Relaxed point defects in AlZnSbTe (Pmn21)

Each is one defect in a periodic cell, named by the atoms that it adds and removes. Nearby atoms may have rearranged, and its site needn't be the most stable one. Unless it was free, the lattice is the bulk crystal's, which may come from another functional.

Zn in place of one Sb atom (Al12Sb11Te12Zn13, charge +2, atomic moments summing to 0.4 μB), relaxed in r2SCAN+rVV10:
48
Lattice="0 8.6613 -6.1107 0 8.6613 6.1107 12.9949 0 0" pbc="T T T"
Sb 2.128 9.716 -4.674
Sb 6.458 9.765 -4.614
Sb 10.751 9.797 -4.587
Al 2.166 7.612 -3.072
Al 6.497 7.608 -3.087
Al 10.828 7.644 -3.056
Zn 2.204 11.789 -3.081
Zn 6.488 11.816 -3.036
Zn 10.766 11.86 -3.006
Sb 0.002 7.544 -1.568
Sb 4.337 7.537 -1.561
Te 0.007 11.924 -1.558
Te -0.001 3.334 -1.502
Te 4.359 3.267 -1.496
Te 8.662 3.312 -1.48
Sb 8.663 7.536 -1.549
Te 4.324 11.896 -1.507
Te 8.642 11.923 -1.466
Al 0.045 9.696 -0.057
Al 4.316 1.044 -0.048
Al 8.61 1.098 -0.021
Al 12.884 1.159 0.014
Zn 0.017 5.516 0.023
Zn 4.388 5.463 -0.011
Zn 8.66 5.496 0.039
Al 4.365 9.685 -0.025
Al 8.655 9.684 -0.013
Zn 4.386 14.086 -0.033
Zn 8.62 14.111 0
Zn 0.026 13.604 0.391
Te 2.195 5.308 1.511
Sb 2.175 9.777 1.505
Sb 6.513 9.774 1.521
Sb 10.893 9.848 1.502
Te 6.513 5.359 1.584
Te 10.866 5.392 1.6
Te 2.248 14.032 1.584
Te 6.496 14.035 1.571
Te 10.787 14.086 1.56
Al 2.272 7.516 2.897
Al 10.6 7.648 2.89
Al 6.488 7.593 3.006
Zn 2.197 11.814 3.115
Zn 6.51 11.847 3.074
Zn 10.813 11.896 3.114
Zn 0.155 8.146 4.204
Sb 4.326 7.522 4.566
Sb 8.641 7.562 4.609

Al in place of one Te atom (Al13Sb12Te11Zn12, charge +1), relaxed in r2SCAN+rVV10:
48
Lattice="0 8.6613 -6.1107 0 8.6613 6.1107 12.9949 0 0" pbc="T T T"
Sb 2.152 9.678 -4.611
Sb 6.497 9.787 -4.589
Sb 10.879 9.789 -4.541
Zn 2.537 11.784 -3.238
Zn 10.533 11.948 -3.189
Al 2.157 7.48 -3.112
Al 6.487 7.612 -3.063
Al 10.818 7.6 -3.03
Zn 6.488 11.861 -3.046
Sb 0.014 7.351 -1.579
Sb 4.313 7.502 -1.562
Te 0.019 3.254 -1.521
Te 4.317 3.284 -1.494
Te 8.696 3.296 -1.491
Sb 8.647 7.581 -1.533
Te 4.368 11.931 -1.42
Te 8.627 12.001 -1.434
Al 12.819 11.832 -1.128
Al 0.131 9.523 -0.164
Zn 12.782 14.116 -0.22
Al 0 1.087 -0.025
Al 4.346 1.059 -0.022
Al 8.679 1.107 0.024
Zn 0.013 5.357 0.045
Zn 4.339 5.455 0.04
Zn 8.647 5.495 0.004
Al 4.356 9.658 -0.015
Al 8.685 9.739 -0.004
Zn 8.638 14.226 0.039
Zn 4.304 14.16 0.063
Sb 10.925 9.845 1.395
Te 2.059 13.987 1.443
Sb 2.195 9.739 1.497
Sb 6.517 9.79 1.512
Te 2.151 5.376 1.618
Te 6.507 5.402 1.59
Te 10.839 5.472 1.573
Te 6.482 14.056 1.581
Te 10.793 14.09 1.565
Al 10.852 7.732 3.014
Zn 2.18 11.849 3.019
Zn 10.846 11.866 3.039
Al 2.192 7.616 3.082
Al 6.526 7.642 3.056
Zn 6.504 11.852 3.09
Sb 12.99 7.623 4.544
Sb 4.365 7.543 4.579
Sb 8.705 7.622 4.568

Al in place of one Te atom (Al13Sb12Te11Zn12, charge +3), relaxed in r2SCAN+rVV10:
48
Lattice="0 8.6613 -6.1107 0 8.6613 6.1107 12.9949 0 0" pbc="T T T"
Sb 2.137 9.7 -4.605
Sb 10.885 9.702 -4.577
Sb 6.503 9.823 -4.52
Zn 2.445 11.872 -3.177
Zn 10.505 11.896 -3.212
Al 6.488 7.601 -3.075
Al 2.211 7.526 -3.022
Al 10.764 7.516 -3.013
Zn 6.481 11.913 -2.999
Al 0.025 10.375 -2.636
Te -0.001 3.326 -1.5
Te 4.323 3.339 -1.467
Te 8.681 3.333 -1.459
Sb 12.985 7.488 -1.543
Sb 4.357 7.564 -1.511
Sb 8.617 7.561 -1.509
Te 4.334 11.983 -1.432
Te 8.643 11.986 -1.44
Al 0.005 1.101 -0.102
Al 4.429 1.135 -0.026
Al 8.589 1.132 -0.012
Al 0.007 9.675 0.006
Al 4.376 9.733 -0.01
Al 8.632 9.734 -0.014
Zn 4.348 14.213 0.033
Zn 8.637 14.208 0.033
Zn 0.018 5.41 0.111
Zn 4.369 5.508 0.061
Zn 8.627 5.507 0.064
Zn 12.993 14.572 0.312
Sb 2.189 9.821 1.461
Sb 6.506 9.827 1.538
Sb 10.821 9.821 1.458
Te 2.168 5.425 1.606
Te 6.497 5.433 1.635
Te 10.843 5.442 1.589
Te 2.191 14.009 1.579
Te 10.797 14.008 1.574
Te 6.494 14.057 1.577
Al 2.193 7.678 3.041
Al 10.805 7.681 3.045
Al 6.501 7.679 3.073
Zn 2.174 11.818 3.105
Zn 10.821 11.82 3.102
Zn 6.502 11.879 3.111
Sb 0.002 7.592 4.505
Sb 4.326 7.616 4.593
Sb 8.678 7.615 4.601

Al in place of one Te atom (Al13Sb12Te11Zn12, charge +5), relaxed in r2SCAN+rVV10:
48
Lattice="0 8.6613 -6.1107 0 8.6613 6.1107 12.9949 0 0" pbc="T T T"
Sb 2.208 9.774 -4.631
Sb 10.791 9.769 -4.629
Sb 6.502 9.881 -4.477
Zn 2.649 11.979 -3.272
Zn 10.361 11.972 -3.264
Al 0 9.5 -3.213
Al 6.495 7.624 -3.106
Al 2.298 7.528 -3.024
Al 10.691 7.525 -3.022
Zn 6.508 11.979 -2.957
Te 0.004 3.347 -1.504
Te 4.332 3.371 -1.461
Te 8.667 3.369 -1.459
Sb 12.99 7.476 -1.51
Sb 4.401 7.6 -1.503
Sb 8.586 7.601 -1.502
Te 4.372 12.023 -1.4
Te 8.639 12.025 -1.396
Al 0.002 1.104 -0.14
Al 4.556 1.137 -0.119
Al 8.442 1.136 -0.123
Zn 4.403 5.536 0.039
Zn 8.592 5.537 0.038
Al 4.391 9.758 -0.018
Al 8.602 9.758 -0.015
Zn 4.361 14.222 0.084
Zn 8.623 14.236 0.076
Zn 0.006 5.218 0.276
Zn 12.991 14.576 0.327
Al 12.992 9.399 0.366
Sb 2.253 9.86 1.526
Sb 6.495 9.862 1.55
Sb 10.741 9.86 1.527
Te 6.501 5.447 1.624
Te 2.214 5.517 1.58
Te 10.786 5.506 1.574
Te 2.187 14.029 1.588
Te 10.799 14.027 1.584
Te 6.496 14.069 1.598
Al 6.491 7.689 3.026
Al 2.225 7.715 3.103
Al 10.776 7.707 3.092
Zn 2.193 11.874 3.138
Zn 6.499 11.908 3.112
Zn 10.806 11.874 3.141
Sb -0.001 7.573 4.512
Sb 4.366 7.584 4.615
Sb 8.631 7.593 4.601

Al in place of one Te atom (Al13Sb12Te11Zn12, charge -3), relaxed in r2SCAN+rVV10:
48
Lattice="0 8.6613 -6.1107 0 8.6613 6.1107 12.9949 0 0" pbc="T T T"
Sb 2.17 9.807 -4.633
Sb 6.498 9.79 -4.647
Sb 10.823 9.816 -4.631
Al 2.153 7.648 -3.08
Al 6.5 7.648 -3.086
Al 10.852 7.656 -3.077
Zn 6.5 11.81 -2.968
Zn 1.921 11.806 -2.893
Zn 11.08 11.835 -2.916
Sb 4.339 7.603 -1.557
Sb 8.661 7.612 -1.559
Te 0 3.29 -1.501
Te 4.327 3.269 -1.495
Te 8.672 3.275 -1.497
Sb 0.007 7.585 -1.521
Te 4.313 11.93 -1.511
Te 8.689 11.942 -1.518
Al 12.992 12.009 -1.498
Al 0.004 9.917 -0.163
Al 12.993 1.028 -0.066
Zn 0.003 13.898 -0.06
Al 4.309 1.011 -0.042
Al 8.687 1.015 -0.043
Zn 0.003 5.501 -0.001
Zn 4.306 5.513 -0.011
Zn 8.682 5.521 -0.018
Al 4.307 9.751 0.014
Al 8.695 9.764 0.01
Zn 4.306 14.098 0.036
Zn 8.686 14.102 0.034
Te 6.497 5.35 1.543
Te 2.189 5.354 1.541
Te 10.803 5.373 1.53
Sb 2.124 9.72 1.508
Sb 10.876 9.734 1.508
Sb 6.503 9.768 1.509
Te 6.497 14.05 1.587
Te 2.168 14.073 1.61
Te 10.829 14.091 1.601
Al 2.133 7.565 3.033
Al 6.496 7.573 3.015
Al 10.851 7.577 3.032
Zn 2.159 11.819 3.03
Zn 10.839 11.838 3.023
Zn 6.499 11.834 3.085
Sb 4.333 7.499 4.543
Sb 8.656 7.502 4.543
Sb 12.988 7.485 4.608

Al in place of one Te atom (Al13Sb12Te11Zn12, charge +2, atomic moments summing to 0.4 μB), relaxed in r2SCAN+rVV10:
48
Lattice="0 8.6613 -6.1107 0 8.6613 6.1107 12.9949 0 0" pbc="T T T"
Sb 2.186 9.718 -4.596
Sb 10.945 9.709 -4.542
Sb 6.522 9.81 -4.549
Zn 2.256 11.924 -3.157
Zn 10.515 11.921 -3.225
Al 6.497 7.602 -3.087
Al 2.202 7.55 -3.044
Al 10.811 7.52 -3.003
Zn 6.455 11.882 -3
Al 12.986 10.962 -2.348
Te 0.008 3.28 -1.488
Te 4.338 3.313 -1.476
Te 8.678 3.312 -1.459
Sb 0.016 7.467 -1.546
Sb 4.359 7.566 -1.539
Sb 8.633 7.553 -1.528
Te 4.278 11.959 -1.479
Te 8.64 11.968 -1.448
Al 0.061 1.06 -0.067
Al 4.407 1.104 -0.014
Al 8.668 1.129 0.036
Zn 4.397 5.507 0.02
Zn 8.628 5.499 0.049
Al 4.326 9.729 -0.022
Al 8.633 9.714 -0.009
Al 12.938 9.651 -0.029
Zn 4.345 14.164 -0.001
Zn 8.634 14.188 0.035
Zn 0.048 5.418 0.052
Zn 0.005 14.555 0.317
Te 2.207 5.438 1.548
Sb 2.138 9.805 1.455
Sb 6.48 9.804 1.511
Sb 10.8 9.781 1.494
Te 6.506 5.414 1.63
Te 10.856 5.444 1.556
Te 2.203 14.002 1.58
Te 6.487 14.041 1.573
Te 10.796 13.997 1.581
Al 2.203 7.657 3.023
Al 10.796 7.648 3.064
Al 6.505 7.666 3.066
Zn 2.174 11.803 3.102
Zn 6.504 11.85 3.093
Zn 10.832 11.802 3.112
Sb 0.011 7.567 4.503
Sb 4.336 7.591 4.582
Sb 8.672 7.609 4.621

Al in place of one Te atom (Al13Sb12Te11Zn12, charge +4, atomic moments summing to 0.4 μB), relaxed in r2SCAN+rVV10:
48
Lattice="0 8.6613 -6.1107 0 8.6613 6.1107 12.9949 0 0" pbc="T T T"
Sb 2.136 9.724 -4.588
Sb 10.858 9.723 -4.587
Sb 6.498 9.856 -4.486
Zn 2.573 11.915 -3.23
Zn 10.447 11.918 -3.226
Al 6.488 7.61 -3.086
Al 2.247 7.517 -3.017
Al 10.728 7.517 -3.018
Zn 6.502 11.96 -2.981
Al 12.991 9.971 -2.765
Te 0.007 3.336 -1.509
Te 4.32 3.344 -1.463
Te 8.677 3.345 -1.46
Sb 12.985 7.417 -1.548
Sb 4.375 7.578 -1.503
Sb 8.601 7.578 -1.504
Te 4.368 11.997 -1.411
Te 8.644 12 -1.419
Al 0 1.111 -0.103
Al 4.467 1.139 -0.039
Al 8.521 1.139 -0.046
Zn 4.374 5.515 0.049
Zn 8.622 5.518 0.049
Al 4.379 9.738 -0.006
Al 8.614 9.743 -0.012
Zn 4.358 14.22 0.04
Zn 8.634 14.222 0.038
Al 12.989 9.576 0.074
Zn 0.014 5.337 0.17
Zn 12.991 14.585 0.321
Sb 2.193 9.84 1.467
Sb 6.499 9.844 1.548
Sb 10.795 9.845 1.468
Te 6.502 5.449 1.624
Te 2.187 5.461 1.598
Te 10.824 5.457 1.587
Te 2.195 14.024 1.57
Te 10.794 14.02 1.573
Te 6.497 14.064 1.579
Al 10.806 7.694 3.046
Al 2.203 7.699 3.058
Al 6.499 7.688 3.052
Zn 2.182 11.847 3.102
Zn 10.817 11.846 3.112
Zn 6.497 11.895 3.114
Sb 0.003 7.595 4.512
Sb 4.338 7.616 4.603
Sb 8.671 7.62 4.6

Al in place of one Zn atom (Al25Sb24Te24Zn23, charge +1), relaxed in r2SCAN+rVV10:
96
Lattice="0 8.6613 -12.2214 0 -8.6613 -12.2214 -12.9949 8.6613 0" pbc="T T T"
Sb -2.178 1.101 -22.946
Te -6.487 5.377 -22.871
Zn -6.493 3.176 -21.369
Al -10.824 7.598 -21.409
Zn -2.155 3.133 -21.346
Sb -0.001 -1.103 -19.897
Sb -8.66 7.555 -19.89
Te -8.656 3.287 -19.819
Te -4.324 3.289 -19.818
Te -0.001 3.282 -19.803
Al -4.329 1.054 -18.356
Al -8.666 9.716 -18.357
Zn 0 -3.167 -18.329
Al 0 1.045 -18.347
Zn -8.651 5.489 -18.324
Zn -4.331 5.488 -18.313
Te -2.168 -3.278 -16.778
Sb -6.497 1.114 -16.841
Sb -2.165 1.115 -16.827
Te -10.827 5.384 -16.778
Te -6.496 5.382 -16.767
Te -2.165 5.38 -16.762
Sb -10.829 9.776 -16.826
Al -6.504 -1.051 -15.312
Al -2.197 -1.062 -15.318
Zn -10.787 3.194 -15.281
Zn -6.486 3.179 -15.271
Zn -2.167 3.183 -15.256
Al -10.798 7.599 -15.317
Al -6.491 7.61 -15.312
Al -2.169 7.606 -15.299
Zn -10.82 11.845 -15.255
Sb -8.66 -1.109 -13.781
Sb -4.341 -1.097 -13.782
Sb 0 -1.081 -13.794
Sb -8.654 7.561 -13.78
Sb -4.335 7.551 -13.781
Te 0.001 -5.382 -13.712
Te -8.652 3.281 -13.711
Te -4.332 3.291 -13.712
Te -12.992 11.946 -13.71
Te -8.657 11.953 -13.711
Al -8.656 9.728 -12.25
Al -4.341 9.712 -12.251
Al 0 -7.641 -12.209
Zn -4.359 -3.171 -12.237
Al 0 -3.193 -12.198
Al -8.654 1.05 -12.25
Al -4.339 1.068 -12.25
Al 0 1.086 -12.215
Zn -8.635 5.485 -12.236
Zn -4.34 5.488 -12.208
Zn 0 5.49 -12.202
Zn -8.655 14.151 -12.208
Sb -10.817 1.1 -10.724
Sb -6.497 1.115 -10.721
Sb -2.176 1.133 -10.723
Te -2.171 5.383 -10.66
Sb -10.818 9.794 -10.723
Sb -6.498 9.775 -10.722
Te -10.824 14.043 -10.66
Te -2.164 -3.281 -10.647
Te -10.831 5.379 -10.647
Te -6.506 5.377 -10.648
Al -6.497 -1.051 -9.194
Al -2.16 -1.006 -9.171
Al -6.498 7.611 -9.193
Al -2.171 7.6 -9.187
Al -10.835 7.655 -9.171
Zn -10.84 3.133 -9.123
Zn -6.493 3.177 -9.146
Zn -2.162 3.197 -9.14
Zn -10.821 11.857 -9.14
Sb -4.334 -1.111 -7.667
Sb 0 -1.102 -7.656
Sb -8.662 7.551 -7.667
Sb -4.336 7.555 -7.668
Te -8.667 3.289 -7.599
Te -4.33 3.287 -7.597
Te -12.991 11.95 -7.597
Zn -0.001 -3.173 -6.085
Al -4.33 1.061 -6.136
Al 0.001 1.069 -6.126
Zn -8.666 5.487 -6.092
Zn -4.344 5.489 -6.102
Al -8.665 9.722 -6.135
Sb -6.498 1.113 -4.621
Sb -2.166 1.112 -4.606
Sb -10.829 9.774 -4.605
Te -10.831 5.38 -4.541
Te -6.5 5.382 -4.546
Zn -6.503 3.178 -3.052
Zn -2.206 3.193 -3.06
Al -10.826 7.606 -3.077
Sb 0 -1.107 -1.562
Te -4.341 3.283 -1.489

Te in place of one Sb atom (Al24Sb23Te25Zn24, charge +1), relaxed in r2SCAN+rVV10:
96
Lattice="0 8.6613 -12.2214 0 -8.6613 -12.2214 -12.9949 8.6613 0" pbc="T T T"
Sb -2.17 1.105 -22.947
Te -6.494 5.371 -22.877
Zn -6.496 3.174 -21.374
Zn -2.186 3.162 -21.37
Al -10.821 7.605 -21.408
Sb 0 -1.11 -19.897
Sb -8.651 7.552 -19.887
Te -8.656 3.289 -19.816
Te -4.336 3.278 -19.817
Al -4.336 1.05 -18.352
Al -8.66 9.712 -18.352
Zn -0.001 -3.167 -18.31
Al 0 1.042 -18.344
Zn -8.665 5.49 -18.314
Zn -4.351 5.467 -18.312
Te -2.168 -3.285 -16.768
Sb -6.495 1.113 -16.823
Sb -2.169 1.106 -16.835
Te -10.83 5.377 -16.768
Te -6.503 5.38 -16.758
Te -2.174 5.385 -16.77
Sb -10.827 9.768 -16.835
Al -6.496 -1.055 -15.297
Al -2.167 -1.058 -15.304
Zn -10.831 3.186 -15.259
Zn -6.494 3.18 -15.253
Zn -2.163 3.166 -15.261
Al -10.829 7.604 -15.303
Al -6.5 7.607 -15.298
Al -2.164 7.604 -15.287
Zn -10.833 11.828 -15.261
Sb -8.661 -1.112 -13.778
Sb -4.327 -1.111 -13.778
Sb -0.001 -1.11 -13.784
Sb -4.335 7.549 -13.779
Sb -8.669 7.552 -13.778
Sb 0 7.55 -13.772
Te -12.992 3.279 -13.705
Te -8.669 3.282 -13.709
Te -4.322 3.284 -13.705
Te 0 3.287 -13.709
Te -8.672 11.946 -13.707
Al 0 1.051 -12.262
Al -0.001 -7.608 -12.239
Zn -4.336 -3.175 -12.208
Zn 0 -3.172 -12.22
Al -8.66 1.052 -12.247
Al -4.333 1.051 -12.245
Zn -8.659 5.487 -12.209
Zn -4.334 5.486 -12.206
Zn -0.001 5.484 -12.201
Al -8.663 9.713 -12.246
Al -4.335 9.714 -12.248
Zn -8.663 14.148 -12.205
Sb -10.826 1.103 -10.726
Sb -6.494 1.11 -10.723
Sb -2.153 1.126 -10.72
Te -6.502 5.372 -10.656
Te -2.168 5.38 -10.654
Sb -10.842 9.788 -10.72
Sb -6.501 9.771 -10.724
Te -10.829 14.041 -10.653
Te -2.153 -3.287 -10.645
Te -10.842 5.374 -10.645
Al -6.494 -1.06 -9.201
Al -2.234 -1.052 -9.233
Zn -10.807 3.161 -9.151
Zn -6.495 3.174 -9.152
Al -10.763 7.61 -9.235
Al -6.502 7.602 -9.202
Al -2.174 7.606 -9.187
Zn -2.184 3.192 -9.144
Zn -10.811 11.853 -9.142
Te 0 -1.102 -7.661
Sb -4.344 7.552 -7.667
Sb -4.335 -1.113 -7.646
Te -12.994 3.27 -7.619
Te -8.657 3.277 -7.597
Te -4.337 3.289 -7.594
Te -0.001 3.282 -7.609
Sb -8.661 7.549 -7.647
Al -4.346 1.068 -6.135
Al 0 1.128 -6.077
Zn -8.644 5.468 -6.094
Zn -4.333 5.49 -6.093
Al -8.649 9.729 -6.135
Zn -0.002 -3.289 -6.038
Sb -6.5 1.113 -4.602
Sb -2.182 1.101 -4.608
Te -10.822 5.384 -4.551
Sb -10.813 9.762 -4.608
Te -6.494 5.38 -4.536
Al -10.831 7.603 -3.066
Zn -6.497 3.18 -3.031
Zn -2.157 3.186 -3.037
Te -4.323 3.282 -1.487

Sb in place of one Te atom (Al24Sb25Te23Zn24, charge -1), relaxed in r2SCAN+rVV10:
96
Lattice="0 8.6613 -12.2214 0 -8.6613 -12.2214 -12.9949 8.6613 0" pbc="T T T"
Sb -2.179 1.127 -22.937
Te -6.501 5.372 -22.871
Zn -6.495 3.173 -21.357
Al -10.841 7.62 -21.41
Zn -2.082 3.177 -21.309
Sb 0 -1.102 -19.873
Sb -8.667 7.56 -19.888
Te -8.675 3.281 -19.817
Te -4.336 3.279 -19.826
Al 0 1.113 -18.389
Zn -0.001 -3.17 -18.325
Al -4.323 1.066 -18.349
Zn -8.667 5.49 -18.32
Zn -4.317 5.472 -18.314
Al -8.673 9.727 -18.349
Te -2.164 -3.282 -16.76
Sb -6.499 1.111 -16.836
Sb -2.157 1.094 -16.831
Te -10.831 5.38 -16.76
Te -6.499 5.382 -16.769
Te -2.162 5.385 -16.753
Sb -10.838 9.755 -16.831
Al -6.498 -1.053 -15.305
Al -2.17 -1.052 -15.293
Zn -10.831 3.174 -15.262
Zn -6.496 3.178 -15.261
Zn -2.166 3.17 -15.273
Al -10.825 7.609 -15.292
Al -6.498 7.608 -15.304
Al -2.169 7.598 -15.293
Zn -10.826 11.83 -15.272
Sb -8.658 -1.109 -13.777
Sb -4.339 -1.111 -13.777
Sb 0 -1.119 -13.771
Sb -8.656 7.548 -13.775
Sb -4.339 7.552 -13.776
Sb -0.001 7.56 -13.769
Te -12.993 3.279 -13.703
Te -8.661 3.281 -13.707
Te -4.33 3.28 -13.704
Te 0 3.279 -13.708
Te -8.661 11.939 -13.705
Al 0 -7.609 -12.22
Zn -4.327 -3.171 -12.202
Zn -0.001 -3.178 -12.187
Al -8.664 1.048 -12.24
Al -4.328 1.051 -12.239
Al 0 1.051 -12.244
Zn -8.669 5.487 -12.2
Zn -4.334 5.485 -12.203
Zn -0.002 5.485 -12.208
Al -8.666 9.711 -12.239
Al -4.33 9.71 -12.24
Zn -8.665 14.145 -12.205
Te -2.18 -3.289 -10.655
Sb -10.816 1.126 -10.717
Sb -6.494 1.11 -10.718
Sb -2.162 1.102 -10.716
Te -10.817 5.372 -10.655
Sb -10.832 9.762 -10.717
Sb -6.501 9.771 -10.718
Te -10.831 14.044 -10.651
Te -6.495 5.372 -10.647
Te -2.167 5.384 -10.65
Al -6.498 -1.057 -9.184
Al -2.153 -1.07 -9.186
Zn -2.156 3.177 -9.153
Al -10.842 7.591 -9.185
Al -6.498 7.605 -9.183
Al -2.154 7.622 -9.188
Zn -10.835 11.837 -9.154
Zn -10.914 3.175 -9.09
Zn -6.498 3.172 -9.135
Sb -4.329 -1.116 -7.665
Sb -8.667 7.543 -7.664
Sb -4.328 7.56 -7.666
Sb 0.001 -5.365 -7.594
Sb 0 -1.122 -7.645
Te -8.659 3.279 -7.605
Te -4.318 3.28 -7.596
Te -12.993 11.946 -7.591
Al -4.328 1.049 -6.132
Al 0 1.048 -6.143
Zn -12.993 5.403 -6.131
Zn -8.677 5.47 -6.09
Zn -4.328 5.49 -6.099
Al -8.667 9.71 -6.133
Sb -6.497 1.11 -4.615
Sb -2.162 1.104 -4.607
Sb -10.832 9.765 -4.607
Te -10.831 5.384 -4.53
Te -6.494 5.381 -4.547
Al -10.827 7.598 -3.072
Zn -6.493 3.178 -3.04
Zn -2.16 3.175 -3.04
Te -4.33 3.282 -1.485

Zn in place of one Al atom (Al23Sb24Te24Zn25, charge -1), relaxed in r2SCAN+rVV10:
96
Lattice="0 8.6613 -12.2214 0 -8.6613 -12.2214 -12.9949 8.6613 0" pbc="T T T"
Sb -2.13 1.113 -22.977
Te -6.496 5.378 -22.886
Zn -2.175 3.144 -21.391
Zn -6.497 3.172 -21.381
Al -10.822 7.645 -21.433
Sb 0 -1.101 -19.907
Sb -8.66 7.555 -19.899
Te -8.665 3.281 -19.824
Te -4.34 3.285 -19.821
Al -4.335 1.055 -18.363
Al 0 1.056 -18.37
Al -8.66 9.716 -18.362
Zn 0 -3.162 -18.331
Zn -8.659 5.494 -18.327
Zn -4.336 5.488 -18.325
Te -2.17 -3.282 -16.78
Sb -6.498 1.11 -16.838
Sb -2.166 1.106 -16.843
Te -10.824 5.381 -16.781
Te -6.498 5.386 -16.764
Te -2.171 5.378 -16.781
Sb -10.83 9.768 -16.843
Al -2.164 -1.059 -15.311
Al -6.506 -1.049 -15.297
Zn -10.865 3.187 -15.251
Zn -6.509 3.177 -15.262
Zn -2.162 3.177 -15.275
Al -10.831 7.603 -15.311
Al -6.49 7.612 -15.296
Al -2.135 7.598 -15.294
Zn -10.832 11.838 -15.275
Sb -8.675 -1.098 -13.784
Sb -4.331 -1.107 -13.785
Sb 0 -1.108 -13.784
Sb -8.665 7.554 -13.784
Sb -4.32 7.563 -13.783
Te -12.992 3.277 -13.712
Te -8.673 3.28 -13.712
Te -4.33 3.286 -13.719
Te 0 3.284 -13.716
Te -8.665 11.948 -13.719
Zn 0.001 -7.615 -12.26
Al -4.326 1.058 -12.253
Al 0 1.057 -12.262
Al -8.67 9.719 -12.254
Zn -4.32 -3.177 -12.213
Al -8.686 1.056 -12.222
Zn -12.993 5.457 -12.247
Zn -8.674 5.484 -12.212
Zn -4.322 5.495 -12.214
Zn -0.003 5.51 -12.236
Al -4.309 9.717 -12.221
Zn -8.674 14.157 -12.214
Sb -10.864 1.113 -10.755
Te -2.156 -3.288 -10.66
Sb -6.491 1.11 -10.738
Sb -2.161 1.109 -10.73
Te -10.838 5.374 -10.659
Te -6.498 5.378 -10.663
Te -2.163 5.391 -10.654
Sb -10.834 9.77 -10.73
Sb -6.504 9.772 -10.738
Te -10.834 14.052 -10.656
Al -6.497 -1.052 -9.201
Al -2.165 -1.062 -9.201
Zn -10.816 3.144 -9.17
Zn -6.497 3.172 -9.16
Zn -2.164 3.183 -9.163
Al -10.831 7.6 -9.201
Al -6.499 7.61 -9.201
Al -2.174 7.646 -9.211
Zn -10.83 11.844 -9.164
Sb -4.333 -1.105 -7.676
Sb -0.001 -1.103 -7.673
Sb -8.664 7.556 -7.676
Sb -4.335 7.555 -7.677
Te -12.993 3.283 -7.612
Te -8.654 3.285 -7.599
Te -4.33 3.281 -7.602
Te 0 3.284 -7.602
Zn 0 -3.178 -6.108
Al -4.324 1.054 -6.133
Al -0.001 1.057 -6.13
Zn -8.658 5.489 -6.104
Zn -4.334 5.494 -6.105
Al -8.671 9.715 -6.133
Sb -6.497 1.111 -4.616
Sb -2.164 1.112 -4.605
Te -10.824 5.378 -4.56
Sb -10.831 9.772 -4.606
Te -6.496 5.386 -4.543
Al -10.86 7.597 -3.073
Zn -6.484 3.178 -3.039
Zn -2.126 3.187 -3.025
Sb -0.001 -1.079 -1.546
Te -4.322 3.28 -1.49
